Relaxed structures: Fdd2 Sr3As4(110) on Pm-3m BaZrO3(100)

1 cell of Sr3As4(110) on 4 of BaZrO3(100), with [001] along [011]; the film is strained by +2.0% and −0.9% in the plane and −0.2% along its normal. The learned potential PET-MAD placed the film on the substrate, for up to three pairs of terminations. DFT then relaxed up to 6 Å on each side of the interface, with the rest of the substrate held and the rest of the film rigid, and the same atoms of each slab alone.

The interface (32 As, 20 Ba, 60 O, 24 Sr and 20 Zr atoms), relaxed in r2SCAN+rVV10:
156
Lattice="4.1947 4.1947 0 -8.3894 8.3894 0 0 0 56" pbc="T T F"
O 2.089 2.092 6.664
O -2.106 6.287 6.664
O 2.089 6.287 6.664
O -2.106 10.481 6.664
Ba -4.188 4.197 6.814
Ba 0.007 4.197 6.814
Ba -8.383 8.392 6.814
Ba -4.188 8.392 6.814
Zr -2.097 2.097 8.705
O -0.001 2.091 8.731
Zr 2.098 2.097 8.705
O -2.1 4.192 8.731
O 2.095 4.192 8.731
Zr -6.291 6.291 8.705
O -4.196 6.285 8.731
Zr -2.097 6.291 8.705
O -0.001 6.285 8.731
O -6.294 8.387 8.731
O -2.099 8.387 8.731
O -4.196 10.48 8.731
Ba 0 -0.001 10.878
O 2.097 2.096 10.856
Ba -4.195 4.194 10.878
Ba 0 4.194 10.878
O -2.098 6.291 10.856
O 2.097 6.29 10.856
Ba -4.194 8.389 10.878
O -2.098 10.485 10.856
Zr -2.097 2.097 12.945
O 0 2.097 12.945
Zr 2.097 2.097 12.945
O -2.097 4.195 12.945
O 2.097 4.195 12.945
Zr -6.292 6.292 12.945
O -4.195 6.292 12.945
Zr -2.097 6.292 12.945
O 0 6.292 12.945
O -6.292 8.389 12.945
O -2.097 8.389 12.945
O -4.195 10.487 12.945
Ba 0 0 15.043
O -2.097 2.097 15.043
O 2.097 2.097 15.043
Ba -4.195 4.195 15.043
Ba 0 4.195 15.043
O -6.292 6.292 15.043
O -2.097 6.292 15.043
Ba -4.195 8.389 15.043
Zr -2.097 2.097 17.14
O 0 2.097 17.14
Zr 2.097 2.097 17.14
O -2.097 4.195 17.14
O 2.097 4.195 17.14
Zr -6.292 6.292 17.14
O -4.195 6.292 17.14
Zr -2.097 6.292 17.14
O 0 6.292 17.14
O -6.292 8.389 17.14
O -2.097 8.389 17.14
O -4.195 10.487 17.14
Ba 0 0 19.237
O -2.097 2.097 19.237
O 2.097 2.097 19.237
Ba -4.195 4.195 19.237
Ba 0 4.195 19.237
O -6.292 6.292 19.237
O -2.097 6.292 19.237
Ba -4.195 8.389 19.237
O 0.012 6.243 21.247
O -4.201 10.441 21.2
O -2.134 4.186 21.339
O 2.158 4.183 21.326
Zr -2.085 6.288 21.332
Zr 2.101 6.283 21.331
O -6.327 8.387 21.339
O -2.065 8.394 21.326
Zr -6.274 10.485 21.315
Zr -2.115 10.483 21.314
O 0.015 2.124 21.378
O -4.208 6.318 21.386
Ba 0.027 4.215 23.448
O 2.029 6.227 23.442
O -1.941 6.328 23.402
Ba 0.076 8.309 23.417
Ba -4.195 8.386 23.382
O -2.432 10.527 23.437
Ba -0.029 0.03 23.458
O -6.119 10.47 23.47
O -4.267 6.214 24.832
O 0.032 1.976 25.283
O -1.803 4.165 25.383
Zr -6.234 6.299 25.392
Zr -2.032 2.138 25.525
Zr 2.094 2.122 25.486
Zr -2.094 6.354 25.458
O 1.9 4.16 25.558
O 0.029 6.335 25.62
O -6.048 8.349 25.616
O -2.322 8.416 25.588
O -4.208 10.535 25.901
Sr -0.058 4.535 27.435
As -3.69 5.619 27.451
Sr -4.312 8.601 27.47
As 1.02 1.722 28.439
As -1.522 1.979 28.476
As -2.083 6.829 28.791
Sr -4.882 11.798 29.613
Sr -3.802 4.121 29.896
As -6.285 6.488 30.336
As -6.31 8.98 30.404
As -0.986 5.569 30.629
Sr -0.254 2.643 31.416
Sr -3.429 7.796 31.499
As 2.428 4.187 32.494
As -2.394 4.812 32.517
Sr 0.227 6.345 33.399
Sr -7.158 7.403 33.351
As -0.896 1.398 34.323
As -1.903 8.693 34.266
As -4.38 8.877 34.317
Sr 1.801 2.876 35.278
Sr -3.442 6.025 35.274
As -0.587 5.118 36.238
As -8.078 8.584 36.227
As -0.781 7.586 36.29
Sr -2.053 2.325 37.202
Sr -3.125 9.697 37.152
As 3.103 3.514 38.063
As -4.631 7.051 38.203
Sr -1.633 6.072 39.06
Sr -6.832 9.209 39.107
As -0.572 3.167 39.975
As -3.049 3.352 40.026
As -3.76 8.456 40.032
Sr 2.083 4.695 40.983
Sr -5.257 5.74 40.987
As -2.553 7.253 41.935
As -7.645 7.982 41.947
As 0.55 2.06 41.999
Sr -1.794 4.172 42.861
Sr -4.917 9.384 42.91
As -3.956 6.378 43.772
As 0.894 5.721 43.912
Sr -0.329 0.583 44.748
Sr -1.306 7.866 44.821
As -2.395 2.967 45.702
As -3.415 10.244 45.71
As -5.919 10.346 45.859
Sr -4.875 7.472 46.548
Sr 0.277 4.501 46.709
As -1.105 1.88 47.62
As -2.106 6.74 47.725
As -2.448 9.205 47.837
Sr -4.769 11.46 48.421
Sr -3.561 3.827 48.543
As 1.676 5.217 49.4

The strained slab of Fdd2 Sr3As4(110) alone (32 As and 24 Sr atoms), relaxed in r2SCAN+rVV10:
56
Lattice="4.1947 4.1947 0 -8.3894 8.3894 0 0 0 35.84" pbc="T T F"
As -2.95 5.535 6.665
Sr -0.132 4.515 7.494
Sr -5.057 7.484 7.62
As 1.046 1.415 8.199
As -1.409 1.783 8.309
As -2.047 6.952 8.395
Sr -3.624 4.149 9.366
Sr -4.858 11.59 9.478
As -6.189 6.348 10.176
As -6.28 8.849 10.328
As -1.007 5.676 10.361
Sr -0.272 2.585 11.208
Sr -3.347 7.719 11.293
As -2.402 4.735 12.207
As 2.436 4.118 12.269
Sr -7.149 7.333 13.126
Sr 0.235 6.276 13.174
As -1.894 8.623 14.041
As -0.888 1.328 14.098
As -4.371 8.808 14.092
Sr -3.433 5.956 15.049
Sr 1.81 2.806 15.053
As -0.578 5.049 16.013
As -8.069 8.514 16.002
As -0.772 7.516 16.065
Sr -3.116 9.628 16.927
Sr -2.044 2.256 16.977
As 3.111 3.445 17.838
As -4.622 6.982 17.978
Sr -1.624 6.003 18.835
Sr -6.823 9.139 18.883
As -0.563 3.098 19.75
As -3.041 3.282 19.801
As -3.752 8.387 19.807
Sr 2.092 4.625 20.758
Sr -5.249 5.67 20.762
As -2.544 7.184 21.71
As -7.637 7.913 21.722
As 0.559 1.991 21.774
Sr -1.785 4.103 22.636
Sr -4.908 9.315 22.686
As -3.947 6.309 23.547
As 0.903 5.651 23.687
Sr -0.321 0.514 24.523
Sr -1.297 7.797 24.596
As -2.386 2.898 25.477
As -3.406 10.175 25.485
As -5.91 10.277 25.634
Sr -4.866 7.402 26.323
Sr 0.286 4.431 26.484
As -1.096 1.811 27.395
As -2.097 6.67 27.5
As -2.439 9.136 27.613
Sr -4.76 11.391 28.196
Sr -3.552 3.758 28.319
As 1.685 5.148 29.175

The interface (32 As, 20 Ba, 60 O, 24 Sr and 20 Zr atoms), relaxed in r2SCAN+rVV10:
156
Lattice="4.1947 4.1947 0 -8.3894 8.3894 0 0 0 57.6" pbc="T T F"
O 0.002 2.095 7.275
O -2.094 4.192 7.276
O 2.101 4.192 7.276
O -4.192 6.289 7.275
Zr -2.099 6.288 7.303
O 0.002 6.289 7.275
Zr 2.095 6.288 7.303
O -6.289 8.387 7.276
O -2.094 8.387 7.276
Zr -6.294 10.483 7.303
O -4.192 10.484 7.275
Zr -2.099 10.483 7.303
Ba -0.002 4.192 9.21
Ba 4.193 4.192 9.21
Ba -4.197 8.387 9.21
Ba -0.002 8.387 9.21
O -2.095 2.096 9.286
O -6.29 6.29 9.286
O -2.095 6.29 9.286
O -6.29 10.485 9.286
O 0.001 2.095 11.396
Zr 2.095 2.096 11.406
O -2.094 4.194 11.398
O 2.1 4.194 11.398
O -4.193 6.289 11.396
Zr -2.1 6.291 11.406
O 0.001 6.289 11.396
Zr 2.095 6.291 11.406
O -6.289 8.388 11.398
O -2.094 8.388 11.398
O -4.193 10.484 11.396
Zr -2.1 10.486 11.406
Ba 0 0 13.481
O -2.097 2.097 13.481
O 2.097 2.097 13.481
Ba -4.195 4.195 13.481
Ba 0 4.195 13.481
O -6.292 6.292 13.481
O -2.097 6.292 13.481
Ba -4.195 8.389 13.481
Zr -2.097 2.097 15.578
O 0 2.097 15.578
Zr 2.097 2.097 15.578
O -2.097 4.195 15.578
O 2.097 4.195 15.578
Zr -6.292 6.292 15.578
O -4.195 6.292 15.578
Zr -2.097 6.292 15.578
O 0 6.292 15.578
O -6.292 8.389 15.578
O -2.097 8.389 15.578
O -4.195 10.487 15.578
Ba 0 0 17.675
O -2.097 2.097 17.675
O 2.097 2.097 17.675
Ba -4.195 4.195 17.675
Ba 0 4.195 17.675
O -6.292 6.292 17.675
O -2.097 6.292 17.675
Ba -4.195 8.389 17.675
Zr -2.097 2.097 19.773
O 0 2.097 19.773
Zr 2.097 2.097 19.773
O -2.097 4.195 19.773
O 2.097 4.195 19.773
Zr -6.292 6.292 19.773
O -4.195 6.292 19.773
Zr -2.097 6.292 19.773
O 0 6.292 19.773
O -6.292 8.389 19.773
O -2.097 8.389 19.773
O -4.195 10.487 19.773
O -2.101 2.135 21.842
Ba 0.007 4.21 21.822
Ba -4.197 8.397 21.846
Ba -0.019 8.406 21.841
O -6.289 6.323 21.867
O -2.119 6.252 21.88
Ba -8.367 8.385 21.85
O -6.287 10.411 21.881
O 2.12 4.192 23.809
O -0.029 6.378 23.935
O -2.138 8.373 23.892
Zr -2.072 2.123 23.956
O 0.024 2.118 23.986
O -2.085 4.219 24.031
Zr -6.297 6.305 24.04
O -4.195 6.268 23.972
Zr -2.128 6.315 23.983
Zr -6.262 10.515 23.996
O -4.194 10.5 23.973
O -6.28 8.407 24.117
Ba 0.098 4.314 25.776
O 1.997 6.054 25.924
Ba -0.045 8.342 25.881
Ba -0.046 0.13 25.998
Ba -4.155 8.445 25.959
O -2.069 10.206 26.015
O 2.179 2.246 26.147
O -2.187 6.392 26.203
As -1.233 3.036 28.217
Sr 1.961 2.316 28.591
Sr -2.525 5.819 28.643
As -5.188 7.7 29.37
As -7.675 8.011 29.439
As 0.052 4.546 29.692
Sr -2.729 9.479 30.645
Sr -1.721 1.952 30.854
As -4.083 4.229 31.213
As -4.153 6.714 31.463
As 1.101 3.384 31.645
Sr -6.545 8.779 32.389
Sr -1.255 5.543 32.493
As -0.279 2.538 33.517
As -3.823 10.313 33.479
Sr -5.019 5.139 34.336
Sr 2.366 4.081 34.383
As 0.236 6.429 35.251
As -2.241 6.613 35.302
As -7.147 7.523 35.308
Sr -1.303 3.762 36.259
Sr -4.449 9.001 36.263
As 1.552 2.854 37.223
As -5.939 6.32 37.211
As 1.358 5.322 37.275
Sr -0.986 7.434 38.137
Sr -8.303 8.451 38.186
As -3.148 9.64 39.047
As -2.492 4.787 39.188
Sr 0.506 3.808 40.044
Sr -4.693 6.945 40.092
As -0.91 1.088 41.011
As -1.621 6.192 41.017
As -6.822 9.293 40.959
Sr -3.118 3.476 41.972
Sr -4.167 10.82 41.968
As -0.414 4.989 42.92
As -5.506 5.718 42.931
As -5.701 8.186 42.984
Sr 0.345 1.908 43.846
Sr -2.778 7.12 43.895
As -1.817 4.114 44.756
As 3.033 3.457 44.896
Sr -6.58 6.709 45.733
Sr 0.833 5.602 45.805
As -0.256 0.704 46.687
As -1.276 7.981 46.695
As -3.78 8.082 46.843
Sr -2.736 5.208 47.533
Sr -5.974 10.626 47.693
As -7.355 8.006 48.605
As 0.033 4.476 48.71
As -0.309 6.941 48.822
Sr -2.63 9.197 49.405
Sr -1.422 1.563 49.528
As -4.574 11.343 50.385
